Relaxed surfaces of CuScTi9O20 (C2/m)

Miller indices refer to the conventional cell with roughly a = 10.4 Å, b = 3.8 Å, c = 37.2 Å, beta = 92.0°. A slab's termination, or an adsorbate's site, needn't be the most stable one. Unless it was free, the lattice is the bulk crystal's, which may come from another functional.

A (001) slab with CO added as an adsorbate (1 C, 4 Cu, 81 O, 4 Sc and 36 Ti atoms), relaxed in r2SCAN with the first 38 atoms held:
126
Lattice="1.8877 5.217 0 -7.5509 0 0 0 0 51.1523" pbc="T T F"
O -3.761 1.419 6.23
O 0.015 1.419 6.229
O -3.763 4.507 6.905
O 0.012 4.506 6.904
Ti -5.651 5.038 7.105
Ti -1.875 5.037 7.105
Ti -3.764 2.633 7.621
Ti 0.012 2.633 7.622
O -5.65 3.039 7.588
O -1.875 3.039 7.588
O -3.765 0.784 8.597
O 0.01 0.784 8.597
O -3.761 3.024 9.671
O 0.014 3.023 9.671
Ti -3.761 1.264 10.532
Ti 0.015 1.265 10.533
O -5.652 0.84 10.629
O -1.877 0.84 10.63
O -5.651 4.553 11.113
O -1.875 4.554 11.113
Ti -3.766 4.157 11.212
Ti 0.01 4.158 11.213
O -3.767 2.346 12.051
O 0.009 2.347 12.05
O -3.761 4.526 13.178
O 0.014 4.526 13.178
Ti -3.761 2.716 13.989
Ti 0.014 2.717 13.989
O -5.653 2.306 14.102
O -1.878 2.306 14.102
O -3.764 0.817 14.611
O 0.012 0.817 14.61
Ti -5.655 0.413 14.725
Ti -1.88 0.414 14.726
O -3.768 3.811 15.532
O 0.007 3.812 15.532
O -5.649 0.776 16.669
O -1.873 0.776 16.671
Ti -3.769 4.102 17.49
Ti 0.006 4.102 17.491
O -5.657 3.71 17.557
O -1.881 3.71 17.558
Ti -5.655 1.801 18.214
Ti -1.88 1.802 18.215
O -3.768 2.25 18.191
O 0.007 2.25 18.192
O -5.668 0.023 18.987
O -1.892 0.023 18.987
O -5.651 2.231 20.259
O -1.876 2.23 20.259
Sc -5.669 0.279 21.085
Sc -1.894 0.279 21.085
O -5.672 4.883 21.136
O -1.897 4.883 21.135
Ti -5.662 3.12 21.788
Ti -1.887 3.12 21.788
O -3.783 3.58 22.297
O -0.008 3.579 22.296
O -5.694 1.501 22.752
O -1.919 1.501 22.751
Cu -3.778 3.718 24.132
Cu -0.003 3.717 24.131
Cu -5.712 1.519 24.541
Cu -1.937 1.519 24.541
O -3.795 3.739 25.922
O -0.021 3.738 25.92
O -5.706 1.66 26.376
O -1.931 1.659 26.375
Ti -3.828 2.118 26.882
Ti -0.052 2.117 26.881
O -3.818 0.354 27.534
O -0.043 0.353 27.533
Sc -3.821 4.959 27.591
Sc -0.046 4.959 27.588
O -3.84 3.006 28.412
O -0.063 3.005 28.411
O -3.823 5.211 29.688
O -0.047 5.21 29.685
O -5.721 2.983 30.48
O -1.947 2.982 30.478
Ti -3.835 3.434 30.455
Ti -0.059 3.431 30.454
O -3.834 1.523 31.115
O -0.058 1.524 31.115
Ti -5.72 1.135 31.19
Ti -1.945 1.133 31.183
O -3.839 4.453 32.004
O -0.064 4.453 32.001
O -5.724 1.425 33.144
O -1.95 1.424 33.138
Ti -3.841 4.809 33.943
Ti -0.064 4.803 33.943
O -5.728 4.413 34.031
O -1.954 4.413 34.029
O -3.841 2.932 34.593
O -0.065 2.932 34.59
Ti -5.729 2.536 34.686
Ti -1.956 2.532 34.668
O -5.733 0.703 35.486
O -1.953 0.699 35.481
O -5.732 2.888 36.622
O -1.955 2.882 36.607
Ti -5.736 1.048 37.441
Ti -1.957 1.036 37.44
O -3.848 0.662 37.508
O -0.071 0.669 37.522
Ti -1.964 3.966 38.109
O -3.848 4.389 38.061
O -0.07 4.388 38.059
Ti -5.734 3.973 38.152
O -5.739 2.191 38.983
O -1.97 2.188 38.972
O -1.954 4.427 40.045
O -5.729 4.436 40.087
O -3.857 2.184 41.026
O -0.082 2.173 41.025
Ti -5.743 2.535 41.007
Ti -1.966 2.531 40.999
Ti -3.856 0.144 41.54
Ti -0.081 0.148 41.626
O -1.983 0.705 41.749
O -5.732 0.7 41.751
O -5.772 3.74 42.441
O -1.971 3.767 42.411
C -0.07 1.17 43.922
O -0.055 1.631 44.945

A (001) slab with CO added as an adsorbate (1 C, 4 Cu, 81 O, 4 Sc and 36 Ti atoms), relaxed in r2SCAN with the first 38 atoms held:
126
Lattice="1.8877 5.217 0 -7.5509 0 0 0 0 51.1523" pbc="T T F"
O -3.761 1.419 6.23
O 0.015 1.419 6.229
O -3.763 4.507 6.905
O 0.012 4.506 6.904
Ti -5.651 5.038 7.105
Ti -1.875 5.037 7.105
Ti -3.764 2.633 7.621
Ti 0.012 2.633 7.622
O -5.65 3.039 7.588
O -1.875 3.039 7.588
O -3.765 0.784 8.597
O 0.01 0.784 8.597
O -3.761 3.024 9.671
O 0.014 3.023 9.671
Ti -3.761 1.264 10.532
Ti 0.015 1.265 10.533
O -5.652 0.84 10.629
O -1.877 0.84 10.63
O -5.651 4.553 11.113
O -1.875 4.554 11.113
Ti -3.766 4.157 11.212
Ti 0.01 4.158 11.213
O -3.767 2.346 12.051
O 0.009 2.347 12.05
O -3.761 4.526 13.178
O 0.014 4.526 13.178
Ti -3.761 2.716 13.989
Ti 0.014 2.717 13.989
O -5.653 2.306 14.102
O -1.878 2.306 14.102
O -3.764 0.817 14.611
O 0.012 0.817 14.61
Ti -5.655 0.413 14.725
Ti -1.88 0.414 14.726
O -3.768 3.811 15.532
O 0.007 3.812 15.532
O -5.649 0.776 16.669
O -1.873 0.776 16.671
Ti -3.761 4.129 17.484
Ti 0.014 4.13 17.485
O -5.654 3.717 17.581
O -1.878 3.717 17.582
Ti -5.656 1.806 18.224
Ti -1.88 1.807 18.226
O -3.764 2.252 18.173
O 0.011 2.252 18.174
O -5.656 0.029 18.997
O -1.881 0.03 18.999
O -5.651 2.25 20.25
O -1.877 2.252 20.252
Sc -5.655 0.297 21.085
Sc -1.878 0.298 21.086
O -5.655 4.929 21.191
O -1.879 4.93 21.195
Ti -5.653 3.137 21.783
Ti -1.878 3.139 21.786
O -3.767 3.572 22.263
O 0.011 3.574 22.264
O -5.659 1.529 22.757
O -1.879 1.53 22.758
Cu -3.772 3.701 24.105
Cu 0.015 3.697 24.106
Cu -5.659 1.594 24.543
Cu -1.87 1.591 24.544
O -3.764 3.766 25.892
O 0.016 3.766 25.892
O -5.654 1.72 26.384
O -1.876 1.722 26.385
Ti -3.765 2.157 26.863
Ti 0.01 2.158 26.865
O -3.764 0.366 27.455
O 0.012 0.367 27.459
Sc -3.764 4.997 27.564
Sc 0.012 4.998 27.564
O -3.766 3.043 28.397
O 0.009 3.045 28.399
O -5.65 0.047 29.653
O -1.874 0.048 29.652
Ti -3.762 3.488 30.423
Ti 0.014 3.486 30.423
O -5.654 3.042 30.476
O -1.879 3.042 30.475
O -3.765 1.577 31.068
O 0.011 1.578 31.069
Ti -5.657 1.165 31.169
Ti -1.882 1.165 31.164
O -3.769 4.516 31.98
O 0.007 4.516 31.978
O -5.649 1.481 33.121
O -1.876 1.48 33.116
Ti -3.763 4.88 33.921
Ti 0.014 4.875 33.92
O -5.654 4.474 34.038
O -1.88 4.473 34.037
O -3.765 2.986 34.549
O 0.011 2.986 34.546
Ti -5.656 2.579 34.671
Ti -1.882 2.576 34.657
O -5.659 0.764 35.472
O -1.879 0.761 35.468
O -5.653 2.944 36.608
O -1.873 2.938 36.594
Ti -5.654 1.131 37.43
Ti -1.874 1.118 37.428
O -3.768 0.725 37.526
O 0.009 0.731 37.54
O -3.767 4.445 38.022
O 0.011 4.446 38.026
Ti -5.654 4.027 38.146
Ti -1.885 4.022 38.105
O -5.652 2.253 38.978
O -1.886 2.253 38.968
O -1.881 4.478 40.038
O -5.648 4.485 40.081
O 0.007 2.208 41.042
Ti -5.651 2.632 41.006
Ti -1.877 2.623 40.996
O -3.768 2.225 41.053
Ti -3.77 0.219 41.53
Ti 0.008 0.228 41.617
O -5.642 0.747 41.736
O -1.892 0.753 41.73
O -5.675 3.806 42.438
O -1.866 3.833 42.407
C 0.015 1.224 43.901
O 0.027 1.681 44.926

A (001) slab with H2O added as an adsorbate (4 Cu, 2 H, 81 O, 4 Sc and 36 Ti atoms), relaxed in r2SCAN with the first 38 atoms held:
127
Lattice="1.8877 5.217 0 -7.5509 0 0 0 0 51.1523" pbc="T T F"
O -3.761 1.419 6.23
O 0.015 1.419 6.229
O -3.763 4.507 6.905
O 0.012 4.506 6.904
Ti -5.651 5.038 7.105
Ti -1.875 5.037 7.105
Ti -3.764 2.633 7.621
Ti 0.012 2.633 7.622
O -5.65 3.039 7.588
O -1.875 3.039 7.588
O -3.765 0.784 8.597
O 0.01 0.784 8.597
O -3.761 3.024 9.671
O 0.014 3.023 9.671
Ti -3.761 1.264 10.532
Ti 0.015 1.265 10.533
O -5.652 0.84 10.629
O -1.877 0.84 10.63
O -5.651 4.553 11.113
O -1.875 4.554 11.113
Ti -3.766 4.157 11.212
Ti 0.01 4.158 11.213
O -3.767 2.346 12.051
O 0.009 2.347 12.05
O -3.761 4.526 13.178
O 0.014 4.526 13.178
Ti -3.761 2.716 13.989
Ti 0.014 2.717 13.989
O -5.653 2.306 14.102
O -1.878 2.306 14.102
O -3.764 0.817 14.611
O 0.012 0.817 14.61
Ti -5.655 0.413 14.725
Ti -1.88 0.414 14.726
O -3.768 3.811 15.532
O 0.007 3.812 15.532
O -5.649 0.776 16.669
O -1.873 0.776 16.671
Ti -3.77 4.1 17.489
Ti 0.006 4.101 17.49
O -5.656 3.709 17.557
O -1.88 3.709 17.557
Ti -5.655 1.8 18.215
Ti -1.88 1.8 18.216
O -3.767 2.249 18.192
O 0.008 2.25 18.193
O -5.667 0.022 18.986
O -1.891 0.022 18.987
O -5.649 2.227 20.259
O -1.875 2.226 20.258
Sc -5.667 0.274 21.085
Sc -1.891 0.274 21.085
O -5.669 4.878 21.137
O -1.894 4.878 21.136
Ti -5.659 3.115 21.788
Ti -1.885 3.115 21.787
O -3.781 3.574 22.298
O -0.005 3.573 22.296
O -5.691 1.496 22.75
O -1.917 1.495 22.749
Cu -3.778 3.685 24.135
Cu -0.004 3.684 24.133
Cu -5.71 1.466 24.537
Cu -1.938 1.466 24.537
O -3.798 3.657 25.923
O -0.025 3.655 25.92
O -5.709 1.577 26.373
O -1.935 1.576 26.373
Ti -3.83 2.036 26.882
Ti -0.055 2.034 26.88
O -3.821 0.274 27.536
O -0.046 0.272 27.533
Sc -3.823 4.877 27.592
Sc -0.049 4.876 27.587
O -3.841 2.923 28.412
O -0.064 2.922 28.41
O -3.826 5.124 29.691
O -0.048 5.123 29.685
O -5.723 2.894 30.479
O -1.948 2.893 30.475
Ti -3.835 3.348 30.451
Ti -0.059 3.344 30.451
O -3.835 1.435 31.115
O -0.059 1.436 31.117
Ti -5.719 1.05 31.196
Ti -1.946 1.047 31.183
O -3.839 4.363 32.004
O -0.064 4.363 31.999
O -5.722 1.332 33.148
O -1.953 1.331 33.139
Ti -3.841 4.715 33.937
Ti -0.062 4.705 33.937
O -5.727 4.316 34.029
O -1.954 4.315 34.029
O -3.841 2.837 34.6
O -0.065 2.836 34.587
Ti -5.729 2.447 34.701
Ti -1.956 2.439 34.669
O -5.738 0.605 35.484
O -1.946 0.597 35.476
O -5.739 2.785 36.633
O -1.946 2.774 36.605
Ti -5.734 0.939 37.429
Ti -1.953 0.917 37.43
O -3.847 0.536 37.488
O -0.068 0.556 37.533
Ti -1.965 3.859 38.107
O -3.848 4.278 38.06
O -0.067 4.279 38.079
Ti -5.728 3.87 38.19
O -5.711 2.068 38.979
O -1.991 2.064 38.957
O -1.972 4.291 40.046
O -5.714 4.293 40.126
O -0.077 2.021 40.949
O -3.856 2.018 41.03
Ti -5.754 2.375 40.978
Ti -1.959 2.36 40.961
Ti -1.969 5.2 41.554
Ti 1.808 5.197 41.717
O -5.729 0.546 41.788
O -1.98 0.556 41.761
O -1.928 3.582 42.407
O -5.805 3.553 42.468
H -0.829 1.807 43.637
O -0.095 1.174 43.661
H -6.859 1.738 43.677

A (001) slab with H2O added as an adsorbate (4 Cu, 2 H, 81 O, 4 Sc and 36 Ti atoms), relaxed in r2SCAN with the first 38 atoms held:
127
Lattice="1.8877 5.217 0 -7.5509 0 0 0 0 51.1523" pbc="T T F"
O -3.761 1.419 6.23
O 0.015 1.419 6.229
O -3.763 4.507 6.905
O 0.012 4.506 6.904
Ti -5.651 5.038 7.105
Ti -1.875 5.037 7.105
Ti -3.764 2.633 7.621
Ti 0.012 2.633 7.622
O -5.65 3.039 7.588
O -1.875 3.039 7.588
O -3.765 0.784 8.597
O 0.01 0.784 8.597
O -3.761 3.024 9.671
O 0.014 3.023 9.671
Ti -3.761 1.264 10.532
Ti 0.015 1.265 10.533
O -5.652 0.84 10.629
O -1.877 0.84 10.63
O -5.651 4.553 11.113
O -1.875 4.554 11.113
Ti -3.766 4.157 11.212
Ti 0.01 4.158 11.213
O -3.767 2.346 12.051
O 0.009 2.347 12.05
O -3.761 4.526 13.178
O 0.014 4.526 13.178
Ti -3.761 2.716 13.989
Ti 0.014 2.717 13.989
O -5.653 2.306 14.102
O -1.878 2.306 14.102
O -3.764 0.817 14.611
O 0.012 0.817 14.61
Ti -5.655 0.413 14.725
Ti -1.88 0.414 14.726
O -3.768 3.811 15.532
O 0.007 3.812 15.532
O -5.649 0.776 16.669
O -1.873 0.776 16.671
Ti -3.77 4.1 17.49
Ti 0.006 4.1 17.491
O -5.656 3.71 17.558
O -1.881 3.71 17.558
Ti -5.656 1.798 18.215
Ti -1.88 1.799 18.216
O -3.768 2.25 18.192
O 0.007 2.25 18.194
O -5.668 0.024 18.987
O -1.892 0.023 18.987
O -5.65 2.23 20.263
O -1.877 2.229 20.262
Sc -5.668 0.278 21.088
Sc -1.893 0.277 21.088
O -5.672 4.882 21.136
O -1.897 4.88 21.134
Ti -5.663 3.119 21.791
Ti -1.889 3.119 21.791
O -3.783 3.579 22.301
O -0.009 3.577 22.298
O -5.691 1.498 22.754
O -1.917 1.496 22.753
Cu -3.785 3.712 24.137
Cu -0.013 3.708 24.133
Cu -5.713 1.509 24.543
Cu -1.942 1.51 24.543
O -3.809 3.725 25.927
O -0.036 3.721 25.923
O -5.717 1.641 26.378
O -1.941 1.64 26.377
Ti -3.837 2.101 26.885
Ti -0.06 2.097 26.882
O -3.829 0.34 27.544
O -0.054 0.337 27.542
Sc -3.832 4.942 27.601
Sc -0.058 4.941 27.59
O -3.849 2.987 28.414
O -0.069 2.986 28.413
O -3.836 5.186 29.7
O -0.059 5.184 29.691
Ti -0.064 3.398 30.447
O -5.731 2.955 30.486
O -1.956 2.954 30.479
Ti -3.846 3.416 30.459
O -3.844 1.496 31.124
O -0.069 1.5 31.121
Ti -5.726 1.112 31.217
Ti -1.958 1.113 31.184
O -3.848 4.421 32.011
O -0.069 4.42 32.002
O -1.963 1.388 33.145
O -5.735 1.389 33.161
Ti -0.062 4.747 33.917
Ti -3.854 4.792 33.95
O -5.735 4.377 34.042
O -1.962 4.368 34.028
O -3.85 2.895 34.615
O -0.073 2.895 34.591
Ti -1.972 2.51 34.662
Ti -5.733 2.511 34.752
O -1.951 0.645 35.481
O -5.737 0.657 35.494
O -1.955 2.823 36.612
O -5.758 2.828 36.654
Ti -1.931 0.94 37.374
O -3.85 0.596 37.5
O -0.071 0.614 37.545
Ti -5.746 1.042 37.451
Ti -1.992 3.954 38.077
O -3.854 4.324 38.061
O -0.076 4.342 38.093
Ti -5.726 3.959 38.308
O -5.722 2.107 39.006
O -1.937 2.102 38.969
O -2.039 4.322 40.043
O -5.71 4.316 40.152
Ti -1.877 2.351 40.825
O -3.828 2.083 41.019
Ti -5.722 2.562 41.027
O -0.049 2.12 41.053
Ti -3.887 0.182 41.439
O -1.974 0.596 41.606
O -5.682 0.601 41.768
Ti -0.047 0.184 41.983
O -5.724 3.645 42.511
O -1.846 3.7 42.456
H -1.138 3.473 43.073
O -0.181 0.914 43.66
H 0.002 0.394 44.447

A (001) slab with H2O added as an adsorbate (4 Cu, 2 H, 81 O, 4 Sc and 36 Ti atoms), relaxed in r2SCAN with the first 38 atoms held:
127
Lattice="1.8877 5.217 0 -7.5509 0 0 0 0 51.1523" pbc="T T F"
O -3.761 1.419 6.23
O 0.015 1.419 6.229
O -3.763 4.507 6.905
O 0.012 4.506 6.904
Ti -5.651 5.038 7.105
Ti -1.875 5.037 7.105
Ti -3.764 2.633 7.621
Ti 0.012 2.633 7.622
O -5.65 3.039 7.588
O -1.875 3.039 7.588
O -3.765 0.784 8.597
O 0.01 0.784 8.597
O -3.761 3.024 9.671
O 0.014 3.023 9.671
Ti -3.761 1.264 10.532
Ti 0.015 1.265 10.533
O -5.652 0.84 10.629
O -1.877 0.84 10.63
O -5.651 4.553 11.113
O -1.875 4.554 11.113
Ti -3.766 4.157 11.212
Ti 0.01 4.158 11.213
O -3.767 2.346 12.051
O 0.009 2.347 12.05
O -3.761 4.526 13.178
O 0.014 4.526 13.178
Ti -3.761 2.716 13.989
Ti 0.014 2.717 13.989
O -5.653 2.306 14.102
O -1.878 2.306 14.102
O -3.764 0.817 14.611
O 0.012 0.817 14.61
Ti -5.655 0.413 14.725
Ti -1.88 0.414 14.726
O -3.768 3.811 15.532
O 0.007 3.812 15.532
O -5.649 0.776 16.669
O -1.873 0.776 16.671
Ti -3.761 4.129 17.484
Ti 0.015 4.129 17.485
O -5.653 3.716 17.581
O -1.878 3.716 17.581
Ti -5.656 1.806 18.224
Ti -1.88 1.806 18.225
O -3.764 2.252 18.173
O 0.011 2.252 18.173
O -5.655 0.03 18.997
O -1.88 0.03 18.998
O -5.652 2.25 20.251
O -1.876 2.25 20.251
Sc -5.654 0.297 21.086
Sc -1.879 0.297 21.087
O -5.654 4.929 21.192
O -1.878 4.929 21.192
Ti -5.653 3.137 21.784
Ti -1.878 3.137 21.784
O -3.765 3.573 22.264
O 0.01 3.574 22.265
O -5.658 1.53 22.756
O -1.882 1.53 22.757
Cu -3.771 3.691 24.106
Cu 0.006 3.691 24.107
Cu -5.655 1.574 24.543
Cu -1.878 1.573 24.544
O -3.768 3.733 25.893
O 0.009 3.734 25.894
O -5.66 1.69 26.385
O -1.884 1.69 26.385
Ti -3.771 2.125 26.864
Ti 0.004 2.126 26.865
O -3.77 0.334 27.457
O 0.005 0.335 27.459
Sc -3.77 4.966 27.564
Sc 0.005 4.967 27.567
O -3.772 3.012 28.398
O 0.002 3.013 28.399
O -5.656 0.014 29.652
O -1.882 0.014 29.656
Ti -3.768 3.451 30.421
Ti 0.006 3.455 30.422
O -5.661 3.007 30.474
O -1.885 3.007 30.477
O -3.771 1.544 31.072
O 0.004 1.543 31.07
Ti -5.665 1.132 31.166
Ti -1.887 1.134 31.175
O -3.775 4.48 31.977
O 0 4.48 31.982
O -5.66 1.441 33.118
O -1.878 1.444 33.126
Ti -3.768 4.833 33.915
Ti 0.005 4.842 33.917
O -5.662 4.433 34.037
O -1.884 4.433 34.037
O -3.771 2.947 34.545
O 0.004 2.947 34.558
Ti -5.665 2.538 34.66
Ti -1.887 2.545 34.685
O -5.656 0.715 35.467
O -1.895 0.723 35.473
O -5.648 2.889 36.594
O -1.891 2.9 36.618
Ti -5.655 1.056 37.418
Ti -1.885 1.079 37.419
O 0 0.66 37.51
O -3.772 0.677 37.551
O -3.769 4.395 38.05
O 0 4.393 38.026
Ti -5.67 3.97 38.107
Ti -1.881 3.98 38.18
O -5.688 2.188 38.957
O -1.862 2.19 38.975
O -5.681 4.4 40.045
O -1.864 4.401 40.121
O -3.771 2.089 40.964
O -0.002 2.113 41.047
Ti -5.65 2.507 40.962
Ti -1.891 2.531 40.981
Ti -0.003 0.113 41.551
Ti -3.773 0.123 41.704
O -1.869 0.647 41.782
O -5.674 0.666 41.757
O -5.604 3.7 42.404
O -1.951 3.67 42.46
O -3.775 1.272 43.674
H -4.529 1.879 43.671
H -3.006 1.861 43.677

A (001) slab (4 Cu, 80 O, 4 Sc and 36 Ti atoms), relaxed in r2SCAN with the first 38 atoms held:
124
Lattice="1.8877 5.217 0 -7.5509 0 0 0 0 51.1523" pbc="T T F"
O -3.761 1.419 6.23
O 0.015 1.419 6.229
O -3.763 4.507 6.905
O 0.012 4.506 6.904
Ti -5.651 5.038 7.105
Ti -1.875 5.037 7.105
Ti -3.764 2.633 7.621
Ti 0.012 2.633 7.622
O -5.65 3.039 7.588
O -1.875 3.039 7.588
O -3.765 0.784 8.597
O 0.01 0.784 8.597
O -3.761 3.024 9.671
O 0.014 3.023 9.671
Ti -3.761 1.264 10.532
Ti 0.015 1.265 10.533
O -5.652 0.84 10.629
O -1.877 0.84 10.63
O -5.651 4.553 11.113
O -1.875 4.554 11.113
Ti -3.766 4.157 11.212
Ti 0.01 4.158 11.213
O -3.767 2.346 12.051
O 0.009 2.347 12.05
O -3.761 4.526 13.178
O 0.014 4.526 13.178
Ti -3.761 2.716 13.989
Ti 0.014 2.717 13.989
O -5.653 2.306 14.102
O -1.878 2.306 14.102
O -3.764 0.817 14.611
O 0.012 0.817 14.61
Ti -5.655 0.413 14.725
Ti -1.88 0.414 14.726
O -3.768 3.811 15.532
O 0.007 3.812 15.532
O -5.649 0.776 16.669
O -1.873 0.776 16.671
Ti -3.761 4.129 17.484
Ti 0.015 4.129 17.485
O -5.654 3.716 17.581
O -1.878 3.717 17.581
Ti -5.656 1.806 18.224
Ti -1.881 1.806 18.225
O -3.764 2.252 18.173
O 0.011 2.252 18.173
O -5.656 0.03 18.998
O -1.88 0.029 18.998
O -5.652 2.25 20.251
O -1.876 2.25 20.251
Sc -5.654 0.297 21.086
Sc -1.878 0.297 21.087
O -5.654 4.928 21.192
O -1.879 4.928 21.192
Ti -5.652 3.137 21.784
Ti -1.877 3.137 21.784
O -3.765 3.573 22.264
O 0.01 3.573 22.264
O -5.656 1.529 22.757
O -1.88 1.529 22.757
Cu -3.765 3.701 24.105
Cu 0.01 3.701 24.105
Cu -5.649 1.592 24.544
Cu -1.874 1.592 24.544
O -3.759 3.763 25.892
O 0.017 3.763 25.892
O -5.65 1.719 26.386
O -1.874 1.719 26.386
Ti -3.762 2.155 26.865
Ti 0.013 2.155 26.865
O -3.76 0.364 27.458
O 0.015 0.364 27.457
Sc -3.761 4.995 27.563
Sc 0.015 4.995 27.563
O -3.763 3.042 28.399
O 0.013 3.042 28.399
O -5.647 0.045 29.652
O -1.871 0.045 29.652
Ti -3.759 3.486 30.425
Ti 0.017 3.486 30.425
O -5.65 3.041 30.476
O -1.875 3.041 30.476
O -3.761 1.575 31.068
O 0.014 1.576 31.068
Ti -5.654 1.163 31.165
Ti -1.878 1.163 31.165
O -3.765 4.516 31.98
O 0.01 4.516 31.98
O -5.647 1.481 33.117
O -1.872 1.481 33.117
Ti -3.76 4.879 33.923
Ti 0.016 4.88 33.924
O -5.651 4.476 34.039
O -1.876 4.476 34.039
O -3.762 2.987 34.546
O 0.014 2.987 34.545
Ti -5.653 2.576 34.659
Ti -1.878 2.577 34.659
O -5.653 0.767 35.471
O -1.878 0.767 35.471
O -5.648 2.948 36.597
O -1.872 2.948 36.597
Ti -5.649 1.136 37.436
Ti -1.873 1.136 37.436
O -3.764 0.74 37.535
O 0.011 0.741 37.535
O -3.763 4.454 38.018
O 0.013 4.455 38.018
Ti -5.654 4.029 38.115
Ti -1.878 4.03 38.115
O -5.654 2.271 38.977
O -1.878 2.271 38.977
O -5.65 4.511 40.049
O -1.873 4.51 40.049
Ti -5.651 2.663 41.025
Ti -1.875 2.663 41.025
O -3.765 2.258 41.06
O 0.01 2.258 41.059
Ti -3.764 0.258 41.541
Ti 0.011 0.258 41.541
O -5.651 0.789 41.742
O -1.876 0.79 41.743
O -5.654 3.878 42.417
O -1.879 3.878 42.417
